Relaxed structures: Fm-3m MgO(100) on Pnma ThS2(100)

4 cells of MgO(100) on 1 of ThS2(100), with [001] along [010]; the film is strained by +3.0% and +2.4% in the plane and −1.2% along its normal. The learned potential PET-MAD placed the film on the substrate, for up to three pairs of terminations. DFT then relaxed up to 6 Å on each side of the interface, with the rest of the substrate held and the rest of the film rigid, and the same atoms of each slab alone.

The interface (36 Mg, 36 O, 28 S and 14 Th atoms), relaxed in r2SCAN+rVV10:
114
Lattice="4.2853 0 0 0 8.6242 0 0 0 57.6" pbc="T T F"
S 1.071 6.883 6.653
S 3.212 4.222 7.178
Th 3.212 7.221 8.25
Th 1.069 3.412 8.585
S 1.073 0.678 8.844
S 1.069 5.776 10.025
S 3.212 2.836 10.531
S 3.215 8.03 11.084
Th 1.072 1.033 11.91
Th 3.214 5.377 12.078
S 1.071 3.708 12.774
S 1.071 7.197 13.581
S 3.214 1.428 13.999
S 3.214 4.916 14.806
Th 1.071 3.29 15.602
Th 3.214 7.602 15.613
S 1.071 0.604 16.409
S 1.071 5.74 17.216
S 3.214 2.884 17.634
S 3.214 8.02 18.441
Th 1.071 1.022 19.236
Th 3.214 5.334 19.248
S 1.071 3.708 20.044
S 1.071 7.197 20.85
S 3.214 1.428 21.269
S 3.214 4.916 22.076
Th 1.071 3.29 22.871
Th 3.214 7.602 22.883
S 1.071 0.604 23.678
S 1.071 5.74 24.485
S 3.214 2.884 24.903
S 3.214 8.02 25.71
Th 1.071 1.033 26.437
Th 3.215 5.358 26.614
S 1.072 3.722 27.384
S 1.072 7.182 28.017
S 3.215 1.441 28.45
S 3.215 4.971 29.663
Th 3.216 7.736 30.023
Th 1.073 2.96 30.161
S 1.073 8.276 31.473
S 3.216 2.311 31.646
Mg 3.223 2.136 34.393
O 1.08 2.153 34.389
O 3.223 4.317 34.396
O 1.08 6.43 34.385
Mg 1.08 8.603 34.398
O 3.223 8.581 34.386
Mg 1.08 4.296 34.466
Mg 3.223 6.444 34.46
Mg 1.08 2.129 36.471
O 3.223 2.136 36.473
O 1.08 4.293 36.496
Mg 3.223 4.286 36.487
O 3.223 6.448 36.495
Mg 1.08 6.454 36.486
O 1.08 8.602 36.473
Mg 3.223 8.609 36.47
O 1.08 2.133 38.547
Mg 3.223 2.133 38.55
Mg 1.08 8.605 38.55
O 3.223 8.606 38.547
Mg 1.08 4.29 38.556
O 3.223 4.289 38.553
O 1.08 6.45 38.553
Mg 3.223 6.45 38.555
Mg 1.08 2.136 40.621
O 3.223 2.136 40.621
O 1.08 4.292 40.621
Mg 3.223 4.292 40.621
Mg 1.08 6.448 40.621
O 3.223 6.448 40.621
O 1.08 8.604 40.621
Mg 3.223 8.604 40.621
O 1.08 2.136 42.687
Mg 3.223 2.136 42.687
Mg 1.08 4.292 42.687
O 3.223 4.292 42.687
O 1.08 6.448 42.687
Mg 3.223 6.448 42.687
Mg 1.08 8.604 42.687
O 3.223 8.604 42.687
Mg 1.08 2.136 44.754
O 3.223 2.136 44.754
O 1.08 4.292 44.754
Mg 3.223 4.292 44.754
Mg 1.08 6.448 44.754
O 3.223 6.448 44.754
O 1.08 8.604 44.754
Mg 3.223 8.604 44.754
O 1.078 2.134 46.809
Mg 3.22 2.134 46.824
Mg 1.078 4.29 46.824
O 3.221 4.29 46.809
O 1.078 6.446 46.809
Mg 3.22 6.446 46.824
Mg 1.078 8.602 46.824
O 3.221 8.602 46.809
Mg 1.08 2.135 48.892
O 3.221 2.133 48.874
O 1.078 4.289 48.874
Mg 3.223 4.291 48.892
Mg 1.08 6.447 48.892
O 3.221 6.445 48.874
O 1.078 8.601 48.874
Mg 3.223 8.603 48.892
Mg 3.223 2.133 50.95
Mg 1.08 4.289 50.95
Mg 3.223 6.445 50.95
Mg 1.08 8.601 50.95
O 1.079 2.133 50.973
O 3.222 4.289 50.973
O 1.079 6.445 50.973
O 3.222 8.601 50.973

The strained slab of Fm-3m MgO(100) alone (36 Mg and 36 O atoms), relaxed in r2SCAN+rVV10:
72
Lattice="4.2853 0 0 0 8.6242 0 0 0 30.24" pbc="T T F"
O 1.082 2.135 6.821
O 3.224 4.291 6.821
O 1.082 6.447 6.821
O 3.224 8.603 6.821
Mg 3.224 2.135 6.865
Mg 1.082 4.291 6.865
Mg 3.224 6.447 6.865
Mg 1.082 8.603 6.865
Mg 1.082 2.135 8.911
O 3.224 2.135 8.918
O 1.082 4.291 8.918
Mg 3.224 4.291 8.911
Mg 1.082 6.447 8.911
O 3.224 6.447 8.918
O 1.082 8.603 8.918
Mg 3.224 8.603 8.911
O 1.082 2.135 10.983
Mg 3.224 2.135 10.985
Mg 1.082 4.291 10.985
O 3.224 4.291 10.983
O 1.082 6.447 10.983
Mg 3.224 6.447 10.985
Mg 1.082 8.603 10.985
O 3.224 8.603 10.983
Mg 1.082 2.135 13.053
O 3.224 2.135 13.053
O 1.082 4.291 13.053
Mg 3.224 4.291 13.053
Mg 1.082 6.447 13.053
O 3.224 6.447 13.053
O 1.082 8.603 13.053
Mg 3.224 8.603 13.053
O 1.082 2.135 15.12
Mg 3.224 2.135 15.12
Mg 1.082 4.291 15.12
O 3.224 4.291 15.12
O 1.082 6.447 15.12
Mg 3.224 6.447 15.12
Mg 1.082 8.603 15.12
O 3.224 8.603 15.12
Mg 1.082 2.135 17.187
O 3.224 2.135 17.187
O 1.082 4.291 17.187
Mg 3.224 4.291 17.187
Mg 1.082 6.447 17.187
O 3.224 6.447 17.187
O 1.082 8.603 17.187
Mg 3.224 8.603 17.187
O 1.08 2.133 19.241
O 3.223 4.289 19.241
O 1.08 6.445 19.241
O 3.223 8.601 19.241
Mg 3.222 2.134 19.256
Mg 1.08 4.29 19.256
Mg 3.222 6.446 19.256
Mg 1.08 8.602 19.256
Mg 1.082 2.134 21.324
O 3.222 2.132 21.306
O 1.08 4.288 21.306
Mg 3.224 4.29 21.324
Mg 1.082 6.446 21.324
O 3.222 6.444 21.306
O 1.08 8.601 21.306
Mg 3.224 8.602 21.324
O 1.081 2.132 23.405
Mg 3.224 2.132 23.382
Mg 1.082 4.288 23.382
O 3.224 4.288 23.405
O 1.081 6.444 23.405
Mg 3.224 6.444 23.382
Mg 1.082 8.6 23.382
O 3.224 8.6 23.405
